Relaxed surfaces of Bi5Nb3O15 (Pnc2)

Miller indices refer to the conventional cell with roughly a = 22.1 Å, b = 5.5 Å, c = 5.6 Å. A slab's termination, or an adsorbate's site, needn't be the most stable one. Unless it was free, the lattice is the bulk crystal's, which may come from another functional.

A (411) slab (40 Bi, 24 Nb and 120 O atoms), relaxed in r2SCAN+rVV10 with the first 75 atoms held:
184
Lattice="7.7706 0 0 -0.2004 26.4697 0 0 0 27.1332" pbc="T T F"
O 6.407 15.537 11.178
O 2.403 15.569 11.204
O 2.373 12.68 11.415
O 4.138 25.89 11.384
O 0.229 25.966 11.354
O 6.14 9.54 11.493
O 2.324 9.562 11.537
O 6.195 12.643 11.467
O 4.199 2.041 11.616
O 4.278 19.756 11.893
Bi 2.242 0.821 12.013
Bi 2.192 7.387 11.976
Bi 0.034 17.327 12.01
Bi 3.919 17.327 12.01
O 0.393 19.719 12.013
Bi 5.969 0.727 12.143
O 6.393 3.483 12.134
Bi 5.918 7.293 12.105
Bi 0.275 10.433 12.135
Bi 4.235 10.477 12.074
Nb 2.271 20.18 12.066
Nb 6.153 20.178 12.068
Nb 0.429 3.921 12.247
Nb 4.315 3.921 12.247
Bi 4.06 23.912 12.312
Bi 0.249 23.956 12.251
Nb 2.321 14.107 12.461
Nb 6.203 14.105 12.463
O 2.507 4.164 12.627
O 4.328 14.404 12.81
O 0.443 14.301 12.883
O 0.38 8.425 13.03
O 2.154 24.8 12.962
O 6.109 24.751 12.954
O 4.288 8.42 13.112
O 2.323 21.617 13.098
O 6.145 21.58 13.149
O 4.906 5.525 13.258
O 6.288 18.64 13.431
O 2.522 18.674 13.453
O 0.622 2.362 13.68
O 0.314 5.104 13.838
O 2.464 15.918 13.953
O 6.35 15.918 13.953
O 4.956 0.181 14.181
O 4.507 3.043 14.174
O 2.572 13.256 14.323
O 6.338 13.288 14.349
O 0.303 23.609 14.529
O 4.165 23.685 14.499
O 2.304 7.259 14.638
O 2.36 10.362 14.612
O 6.308 10.399 14.56
O 6.259 7.281 14.682
O 0.164 26.23 14.761
O 0.443 17.475 15.038
Bi 6.127 5.106 15.121
Bi 0.4 8.197 15.219
Bi 0.084 15.046 15.155
Bi 3.969 15.046 15.155
O 4.328 17.438 15.158
Nb 2.318 17.897 15.213
Nb 6.206 17.899 15.211
Bi 5.977 25.01 15.158
O 2.557 1.202 15.279
Bi 2.083 5.012 15.25
Bi 4.21 8.152 15.28
Bi 1.933 24.915 15.288
Nb 0.479 1.64 15.392
Nb 4.365 1.64 15.392
Bi 4.185 21.675 15.396
Bi 0.225 21.631 15.457
Nb 2.368 11.825 15.608
Nb 6.256 11.826 15.606
O 6.443 1.883 15.772
O 0.141 10.186 7.487
O 0.564 7.494 7.722
O 2.589 20.752 7.724
O 4.786 4.891 7.892
O 4.296 7.983 8.041
O 5.652 11.506 7.995
O 6.229 17.611 7.964
O 2.539 17.742 7.997
O 2.391 11.61 8.07
O 5.894 20.414 8.07
O 0.432 1.649 8.252
Bi 0.252 12.107 8.266
O 4.233 1.929 8.405
O 0.219 4.466 8.442
O 6.031 14.687 8.374
O 2.281 14.836 8.37
O 0.297 22.41 8.367
O 4.297 22.626 8.598
Bi 1.734 9.254 8.685
Bi 3.778 19.367 8.65
Bi 5.93 9.518 8.846
Bi 7.397 19.142 8.751
Bi 1.798 3.055 8.944
Nb 2.137 22.312 8.911
Bi 5.732 3.383 8.993
Nb 4.25 6.39 8.98
Bi 4.036 12.486 8.969
Nb 6.1 22.383 9.009
O 2.423 5.983 9.134
Nb 0.348 6.306 9.073
Bi 4.11 26.419 9.087
Nb 6.12 16.179 9.244
Nb 2.265 16.333 9.247
Bi 0.139 26.237 9.166
O 6.272 6.523 9.53
O 0.357 16.651 9.677
O 4.287 16.602 9.83
O 2.367 0.492 9.867
O 6.217 0.606 9.906
O 2.246 23.789 9.948
O 4.238 10.593 9.963
O 0.315 10.712 9.96
O 6.327 23.815 10.076
O 0.829 7.851 10.317
O 2.243 21.065 10.356
O 4.448 4.563 10.506
O 6.376 21.174 10.48
O 6.389 18.36 10.716
O 4.157 7.337 10.777
O 2.348 18.216 10.913
O 1.101 2.506 11.009
O 0.499 5.29 11.052
O 4.359 12.032 16.039
O 0.471 11.891 16.088
O 4.294 6.135 16.213
O 2.251 22.467 16.187
O 6.062 22.482 16.238
O 0.418 6.084 16.295
O 1.15 3.155 16.443
O 2.477 19.258 16.424
O 6.394 19.278 16.424
O 2.377 16.351 16.536
O 6.488 16.414 16.535
O 4.253 26.281 16.941
O 4.235 2.697 17.034
O 6.641 13.718 17.005
O 2.267 13.577 17.15
O 0.448 24.322 17.229
O 0.609 0.718 17.404
O 2.423 10.848 17.578
O 6.294 10.943 17.612
O 0.277 21.323 17.647
O 4.133 21.402 17.664
O 6.149 4.924 17.82
O 2.377 5.033 17.849
O 6.261 8.132 17.831
O 4.369 15.24 17.768
O 2.393 8.069 17.887
Bi 0.464 12.994 18.182
Bi 2.199 2.916 18.388
Bi 0.311 5.78 18.434
Bi 4.283 5.9 18.39
Nb 2.41 15.728 18.41
Nb 6.277 15.688 18.386
Bi 3.821 19.256 18.435
Bi 7.6 19.332 18.423
Bi 2.247 22.377 18.405
Bi 5.948 22.47 18.444
Nb 0.352 25.701 18.415
O 0.491 15.302 18.476
Bi 5.778 2.793 18.56
Bi 4.279 13.201 18.57
O 4.176 23.811 18.745
Nb 4.173 25.826 18.7
Nb 2.396 9.541 18.813
Nb 6.277 9.576 18.799
O 6.339 25.517 19.04
O 2.159 25.653 19.12
O 0.409 3.83 19.208
O 2.587 17.323 19.19
O 6.161 17.291 19.157
O 5.969 20.313 19.23
O 2.266 20.319 19.265
O 4.233 3.96 19.418
O 0.447 9.643 19.425
O 4.344 9.642 19.444
O 4.569 0.922 19.573
O 5.956 14.231 19.579
O 2.832 14.338 19.667

A (111) slab (30 Bi, 18 Nb and 90 O atoms), relaxed in r2SCAN+rVV10 with the first 52 atoms held:
138
Lattice="7.7706 0 0 3.8352 21.7773 0 0 0 26.2734" pbc="T T F"
O 10.342 18.411 11.238
O 6.338 18.451 11.247
Bi 3.969 20.385 11.213
Bi 7.854 20.385 11.213
O 4.457 9.007 11.556
O 8.342 9.835 11.706
Bi 2.192 12.105 11.665
Bi 5.918 12.076 11.823
O 2.622 0.447 11.929
O 6.388 0.407 11.924
O 4.288 13.527 12.242
O 8.15 13.497 12.166
Bi 4.285 3.994 12.38
Bi 8.096 3.98 12.455
O 2.374 5.015 12.669
O 6.19 5.062 12.655
O 6.308 15.939 12.69
O 10.131 15.928 12.752
O 8.792 7.258 12.952
Nb 6.256 17.679 13.014
Nb 10.139 17.678 13.017
O 8.264 18.097 13.2
O 4.378 18.036 13.31
Nb 4.315 9.098 13.411
Nb 8.2 9.098 13.411
O 6.393 8.655 13.499
O 2.507 9.482 13.649
O 4.906 10.982 13.627
O 6.4 19.957 13.574
O 10.285 19.957 13.574
O 4.199 7.131 13.657
Nb 6.306 0.51 13.849
O 0.543 0.053 13.877
Nb 2.418 0.51 13.852
O 4.428 0.072 14.001
O 10.075 13.143 14.12
O 6.259 13.181 14.15
O 2.41 2.241 14.219
O 6.358 2.252 14.157
Bi 8.17 14.239 14.238
O 8.084 10.854 14.332
Bi 4.21 14.226 14.312
O 8.2 4.723 14.524
Bi 2.242 6.203 14.543
O 4.338 4.668 14.584
Bi 5.969 6.174 14.701
Bi 4.019 19.692 15.035
Bi 7.904 19.692 15.035
O 6.507 17.718 15.061
O 10.273 17.758 15.07
O 8.392 8.314 15.378
Bi 6.127 11.412 15.488
O 10.21 19.124 7.359
Bi 11.402 21.201 7.561
O 8.309 10.052 7.654
O 3.949 10.96 8.049
O 1.704 0.546 8.072
O 6.536 1.184 8.112
Bi 2.378 12.643 8.105
Bi 6.163 12.591 8.272
O 4.244 13.802 8.471
O 8.044 13.773 8.479
O 2.072 5.596 8.62
Bi 3.884 4.504 8.747
O 6.27 5.688 8.739
Bi 7.975 4.52 8.804
O 9.991 16.614 8.885
O 5.161 8.312 9.047
Nb 10.097 18.365 9.005
O 6.358 16.599 9.052
O 4.413 18.679 9.143
O 8.148 18.941 9.315
Nb 8.211 9.829 9.378
Nb 6.259 18.315 9.36
Nb 4.171 9.831 9.537
O 10.556 20.745 9.518
O 2.451 9.117 9.641
O 6.462 10.797 9.596
O 2.772 2.77 9.659
O 9.193 11.534 9.687
Nb 2.269 0.974 9.773
O 7.967 7.888 9.817
O 4.378 0.497 9.969
Nb 6.192 1.232 9.986
O 6.105 20.605 9.969
O 6.126 13.708 10.194
O 10.113 13.824 10.221
O 5.992 2.98 10.265
Bi 8.109 14.838 10.325
O 0.462 1.09 10.373
Bi 4.228 14.869 10.361
Bi 6.043 7.007 10.478
O 4.131 5.355 10.598
O 4.142 11.478 10.642
O 8.197 5.311 10.74
Bi 1.95 7.004 10.886
O 4.234 9.458 15.667
Bi 2.146 11.333 15.778
O 6.394 21.392 15.752
O 10.346 21.584 15.837
O 4.314 12.787 15.991
O 8.144 12.885 16.053
Bi 8.252 3.32 16.288
Bi 4.305 3.358 16.349
O 6.263 4.403 16.44
O 2.783 15.185 16.388
O 2.373 4.398 16.467
O 5.963 15.156 16.695
O 3.481 6.825 16.806
Nb 6.352 16.886 16.908
Nb 10.231 16.869 16.89
O 4.466 17.796 16.858
O 6.157 7.047 17.007
O 8.302 16.956 16.957
Nb 4.602 8.408 17.213
Nb 7.964 8.604 17.17
O 6.316 9.488 17.441
O 8.997 10.091 17.381
Nb 6.295 21.743 17.623
Nb 9.956 21.201 17.704
O 1.87 1.616 17.776
O 10.288 19.373 17.765
O 2.332 12.557 17.885
Bi 4.288 13.605 17.915
Bi 8.115 13.494 18.03
O 8.227 4.402 18.132
O 6.221 12.56 18.115
O 5.257 20.33 18.135
O 8.117 21.546 18.133
O 4.418 4.322 18.231
Bi 2.44 5.673 18.317
O 8.557 7.199 18.255
Bi 6.351 5.43 18.421
O 10.715 16.745 18.688
O 6.172 17.312 18.715
O 7.081 0.312 18.821
O 3.893 8.768 18.755
Bi 4.322 18.436 18.997

A (100) slab (20 Bi, 12 Nb and 60 O atoms), relaxed in r2SCAN+rVV10 with the first 56 atoms held:
92
Lattice="5.5299 0 0 0 10.9182 0 0 0 36.2079" pbc="T T F"
O 3.562 3.233 11.929
O 0.797 4.956 11.929
O 3.562 8.692 11.929
O 0.797 10.415 11.929
Bi 0.133 2.842 12.684
Bi 2.898 5.346 12.684
Bi 0.133 8.301 12.684
Bi 2.898 10.805 12.684
O 1.78 1.334 14.143
O 4.545 1.395 14.143
O 1.78 6.793 14.143
O 4.545 6.854 14.143
O 1.845 4.092 14.187
O 4.61 4.097 14.187
O 1.845 9.551 14.187
O 4.61 9.556 14.187
Bi 0.369 0.053 15.243
Bi 3.134 2.676 15.243
Bi 0.369 5.512 15.243
Bi 3.134 8.136 15.243
O 3.29 0.044 16.64
O 0.525 2.685 16.64
O 3.29 5.504 16.64
O 0.525 8.144 16.64
Nb 3.259 0.002 18.409
Nb 0.494 2.727 18.409
Nb 3.259 5.461 18.409
Nb 0.494 8.186 18.409
O 2.083 3.98 18.813
O 4.848 4.209 18.813
O 2.083 9.439 18.813
O 4.848 9.668 18.813
O 4.764 1.335 18.854
O 1.999 1.395 18.854
O 4.764 6.794 18.854
O 1.999 6.854 18.854
Bi 0.047 0 20.751
O 3.463 0 20.751
O 0.698 2.73 20.751
Bi 2.812 2.73 20.751
Bi 0.047 5.459 20.751
O 3.463 5.459 20.751
O 0.698 8.189 20.751
Bi 2.812 8.189 20.751
O 1.999 4.065 22.648
O 4.764 4.124 22.648
O 1.999 9.524 22.648
O 4.764 9.583 22.648
O 4.848 1.25 22.688
O 2.083 1.479 22.688
O 4.848 6.709 22.688
O 2.083 6.939 22.688
Nb 0.494 2.732 23.093
Nb 3.259 5.457 23.093
Nb 0.494 8.191 23.093
Nb 3.259 10.916 23.093
Bi 2.974 5.293 7.941
Bi 2.974 10.752 7.941
O 1.004 0.542 8.28
O 3.529 1.803 8.349
O 1.004 6.001 8.28
O 3.529 7.262 8.349
O 4.547 4.424 9.508
O 4.547 9.883 9.508
O 2.038 4.093 9.606
O 2.038 9.552 9.606
Nb 0.448 0.099 10.039
Nb 0.448 5.559 10.039
Nb 3.266 2.646 10.069
Nb 3.266 8.105 10.069
O 2.091 1.348 10.641
O 4.96 1.597 10.56
O 2.091 6.807 10.641
O 4.96 7.056 10.56
O 0.51 2.756 24.858
O 3.278 5.433 24.867
O 0.51 8.215 24.858
O 3.278 10.892 24.867
Bi 0.455 0.001 26.27
Bi 3.219 2.738 26.286
Bi 0.455 5.461 26.27
Bi 3.219 8.197 26.286
O 1.788 1.418 27.355
O 4.67 1.419 27.351
O 4.67 4.049 27.356
O 1.789 4.05 27.361
O 1.788 6.877 27.355
O 4.67 6.878 27.351
O 1.789 9.509 27.361
O 4.67 9.508 27.356
Bi 0.462 2.73 28.429
Bi 0.462 8.189 28.429

A (010) slab (20 Bi, 12 Nb and 60 O atoms), relaxed in r2SCAN+rVV10 with the first 36 atoms held:
92
Lattice="5.5299 0 0 0 21.4279 0 0 0 25.9275" pbc="T T F"
O 3.562 12.606 11.096
Bi 3.134 5.508 11.546
Bi 0.133 13.361 11.486
O 0.698 0 11.599
Bi 2.812 0 11.599
Nb 0.494 2.342 11.597
O 0.525 4.111 11.554
Nb 3.227 10.714 11.599
O 0.525 17.317 11.643
Nb 0.494 19.086 11.601
Bi 0.133 8.067 11.712
Bi 3.134 15.92 11.652
O 3.562 8.822 12.102
O 2.083 1.938 12.849
O 4.823 11.135 12.941
O 4.545 14.82 12.933
O 1.999 19.531 12.934
O 1.845 6.564 12.961
O 4.61 6.564 12.966
O 2.058 11.135 12.986
O 1.78 14.82 12.994
O 4.764 19.531 12.994
O 4.848 1.938 13.078
O 0.797 8.822 13.825
Bi 2.898 8.067 14.216
Bi 0.047 0 14.329
O 3.463 0 14.329
Nb 3.259 2.342 14.331
Nb 0.462 10.714 14.329
Bi 0.369 15.92 14.275
O 3.29 17.317 14.284
Nb 3.259 19.086 14.326
O 3.29 4.111 14.373
Bi 0.369 5.508 14.382
Bi 2.898 13.361 14.441
O 0.797 12.606 14.832
O 1.184 10.168 7.607
O 1.637 1.534 7.719
O 1.197 14.822 7.693
O 1.651 19.722 7.782
O 4.049 11.498 7.909
O 0.626 7.646 8.142
O 3.512 3.617 8.255
O 3.524 17.647 8.425
O 3.906 21.362 8.352
Bi 2.398 8.708 8.563
Nb 3.137 1.966 8.677
Bi 2.645 13.604 8.725
Nb 3.152 19.357 8.729
Nb 5.521 10.992 8.773
Bi 0.431 5.772 8.972
Bi 0.441 16.18 9.017
Bi 0.462 21.423 8.978
O 0.847 12.596 9.393
O 4.905 1.857 10.089
O 4.599 14.933 10.146
O 4.955 19.473 10.067
O 1.917 6.617 10.19
O 2.017 10.076 10.232
O 2.137 1.843 10.338
O 4.565 6.59 10.281
O 4.801 10.122 10.264
O 1.805 14.952 10.29
O 2.186 19.517 10.4
O 4.951 19.517 15.528
O 4.902 1.843 15.59
O 1.8 6.59 15.647
O 4.57 14.952 15.637
O 4.681 6.617 15.738
O 2.036 10.122 15.664
O 4.782 10.076 15.696
O 2.14 1.857 15.838
O 1.834 14.933 15.781
O 2.19 19.473 15.86
O 3.612 12.596 16.535
Bi 3.206 16.18 16.911
Bi 3.227 21.423 16.949
Bi 3.196 5.772 16.955
Nb 2.756 10.992 17.154
Bi 5.41 13.604 17.203
Nb 0.387 19.357 17.198
Nb 0.372 1.966 17.251
Bi 5.163 8.708 17.365
O 0.759 17.647 17.503
O 1.141 21.362 17.575
O 0.747 3.617 17.672
O 3.391 7.646 17.786
O 1.284 11.498 18.018
O 4.416 19.722 18.145
O 4.402 1.534 18.209
O 3.962 14.822 18.235
O 3.949 10.168 18.32

A (100) slab (10 Bi, 6 Nb and 30 O atoms), relaxed in r2SCAN+rVV10 with the first 26 atoms held:
46
Lattice="5.4591 0 0 0 5.5299 0 0 0 36.2079" pbc="T T F"
Bi 0.053 0.369 12.898
Bi 2.676 3.134 12.898
O 1.334 1.78 13.998
O 4.092 1.845 13.954
O 1.395 4.545 13.998
O 4.097 4.61 13.954
Bi 2.842 0.133 15.457
Bi 5.346 2.898 15.457
O 4.956 0.797 16.212
O 3.233 3.562 16.212
O 1.342 2.058 17.683
O 1.387 4.823 17.683
Nb 0 0.462 18.104
Nb 2.73 3.227 18.104
O 4.117 2.058 18.525
O 4.072 4.823 18.525
O 0.503 0.797 19.996
O 2.226 3.562 19.996
Bi 2.617 0.133 20.751
Bi 0.113 2.898 20.751
O 4.125 1.78 22.21
O 4.064 4.545 22.21
O 1.367 1.845 22.254
O 1.362 4.61 22.254
Bi 5.406 0.369 23.31
Bi 2.783 3.134 23.31
O 2.879 0.716 7.554
Bi 2.501 2.724 7.625
O 1.045 1.97 8.945
O 3.771 2.43 9.305
O 1.552 4.45 9.339
Nb 2.747 0.38 9.571
O 4.39 4.998 9.746
Nb 5.41 3.331 9.883
O 2.417 0.908 11.251
O 0.092 3.049 11.604
O 2.822 0.284 24.604
O 5.147 3.673 24.956
Nb 2.681 0.566 26.324
O 1.66 2.233 26.462
Nb 0.017 3.145 26.637
O 4.281 1.685 26.869
O 1.042 5.195 26.903
O 3.775 4.734 27.263
Bi 5.231 5.489 28.583
O 0.149 3.481 28.654

A (100) slab (40 Bi, 24 Nb and 120 O atoms), relaxed in r2SCAN+rVV10 with the first 104 atoms held:
184
Lattice="5.5299 0 0 0 10.9182 0 0 0 57.6358" pbc="T T F"
Nb 3.259 0.002 18.409
Nb 0.494 2.727 18.409
Nb 3.259 5.461 18.409
Nb 0.494 8.186 18.409
O 2.083 3.98 18.813
O 4.848 4.209 18.813
O 2.083 9.439 18.813
O 4.848 9.668 18.813
O 4.764 1.335 18.854
O 1.999 1.395 18.854
O 4.764 6.794 18.854
O 1.999 6.854 18.854
Bi 0.047 0 20.751
O 3.463 0 20.751
O 0.698 2.73 20.751
Bi 2.812 2.73 20.751
Bi 0.047 5.459 20.751
O 3.463 5.459 20.751
O 0.698 8.189 20.751
Bi 2.812 8.189 20.751
O 1.999 4.065 22.648
O 4.764 4.124 22.648
O 1.999 9.524 22.648
O 4.764 9.583 22.648
O 4.848 1.25 22.688
O 2.083 1.479 22.688
O 4.848 6.709 22.688
O 2.083 6.939 22.688
Nb 0.494 2.732 23.093
Nb 3.259 5.457 23.093
Nb 0.494 8.191 23.093
Nb 3.259 10.916 23.093
O 0.525 2.774 24.862
O 3.29 5.415 24.862
O 0.525 8.233 24.862
O 3.29 10.874 24.862
Bi 3.134 2.783 26.258
Bi 0.369 5.406 26.258
Bi 3.134 8.242 26.258
Bi 0.369 10.865 26.258
O 1.845 1.367 27.315
O 4.61 1.362 27.315
O 1.845 6.826 27.315
O 4.61 6.822 27.315
O 1.78 4.125 27.359
O 4.545 4.064 27.359
O 4.545 9.523 27.359
O 1.78 9.584 27.359
Bi 2.898 0.113 28.818
Bi 0.133 2.617 28.818
Bi 2.898 5.572 28.818
Bi 0.133 8.076 28.818
O 0.797 0.503 29.573
O 3.562 2.226 29.573
O 0.797 5.962 29.573
O 3.562 7.685 29.573
O 2.058 4.117 31.044
O 4.823 4.072 31.044
O 4.823 9.531 31.044
O 2.058 9.576 31.044
Nb 0.462 0 31.465
Nb 3.227 2.73 31.465
Nb 0.462 5.459 31.465
Nb 3.227 8.189 31.465
O 2.058 1.342 31.885
O 4.823 1.387 31.885
O 2.058 6.801 31.885
O 4.823 6.847 31.885
O 3.562 3.233 33.357
O 0.797 4.956 33.357
O 3.562 8.692 33.357
O 0.797 10.415 33.357
Bi 0.133 2.842 34.112
Bi 2.898 5.346 34.112
Bi 0.133 8.301 34.112
Bi 2.898 10.805 34.112
O 1.78 1.334 35.571
O 4.545 1.395 35.571
O 1.845 4.092 35.615
O 4.61 4.097 35.615
O 1.78 6.793 35.571
O 4.545 6.854 35.571
O 1.845 9.551 35.615
O 4.61 9.556 35.615
Bi 0.369 0.053 36.671
Bi 3.134 2.676 36.671
Bi 0.369 5.512 36.671
Bi 3.134 8.136 36.671
O 3.29 0.044 38.068
O 0.525 2.685 38.068
O 3.29 5.504 38.068
O 0.525 8.144 38.068
Nb 3.259 0.002 39.837
Nb 0.494 2.727 39.837
Nb 3.259 5.461 39.837
Nb 0.494 8.186 39.837
O 2.083 3.98 40.241
O 4.848 4.209 40.241
O 2.083 9.439 40.241
O 4.848 9.668 40.241
O 4.764 1.335 40.282
O 1.999 1.395 40.282
O 4.764 6.794 40.282
O 1.999 6.854 40.282
Bi 3.041 5.274 7.855
Bi 3.041 10.733 7.855
O 1.082 0.566 8.205
O 1.082 6.025 8.205
O 3.615 1.77 8.329
O 3.615 7.229 8.329
O 4.627 4.408 9.393
O 4.627 9.867 9.393
O 2.127 4.101 9.497
O 2.127 9.56 9.497
Nb 0.498 0.096 9.945
Nb 0.498 5.555 9.945
Nb 3.325 2.636 10.021
Nb 3.325 8.095 10.021
O 2.115 1.391 10.614
O 4.994 1.566 10.566
O 2.115 6.85 10.614
O 4.994 7.025 10.566
O 0.859 4.847 11.752
O 0.859 10.306 11.752
O 3.645 3.287 11.878
O 3.645 8.746 11.878
Bi 0.18 2.825 12.669
Bi 2.937 5.316 12.688
Bi 0.18 8.284 12.669
Bi 2.937 10.775 12.688
O 1.786 1.311 14.152
O 4.547 1.389 14.15
O 1.843 4.085 14.16
O 4.607 4.114 14.172
O 1.786 6.77 14.152
O 4.547 6.848 14.15
O 1.843 9.544 14.16
O 4.607 9.573 14.172
Bi 3.14 2.668 15.232
Bi 3.14 8.127 15.232
Bi 0.366 0.048 15.251
Bi 0.366 5.507 15.251
O 3.292 0.048 16.64
O 0.52 2.686 16.639
O 3.292 5.507 16.64
O 0.52 8.145 16.639
Bi 2.884 2.913 42.218
O 0.712 3.059 42.247
O 3.474 5.129 42.248
Bi 0.115 5.279 42.221
Bi 2.884 8.372 42.218
O 0.712 8.518 42.247
O 3.474 10.588 42.248
Bi 0.115 10.738 42.221
O 1.794 1.198 44.035
O 4.555 1.522 44.029
O 1.794 6.657 44.035
O 4.555 6.981 44.029
O 2.262 3.81 44.285
O 5.023 4.378 44.282
O 2.262 9.269 44.285
O 5.023 9.837 44.282
Nb 0.486 2.695 44.547
Nb 0.486 8.154 44.547
Nb 3.252 0.028 44.562
Nb 3.252 5.487 44.562
O 3.263 0.14 46.327
O 0.494 2.588 46.305
O 3.263 5.599 46.327
O 0.494 8.047 46.305
Bi 3.224 2.692 47.743
Bi 0.459 5.451 47.728
Bi 3.224 8.151 47.743
Bi 0.459 10.91 47.728
O 1.79 1.394 48.824
O 4.672 1.396 48.821
O 1.789 4.025 48.805
O 4.672 4.025 48.802
O 1.79 6.853 48.824
O 4.672 6.855 48.821
O 1.789 9.484 48.805
O 4.672 9.484 48.802
Bi 0.465 2.724 49.887
Bi 0.465 8.183 49.887
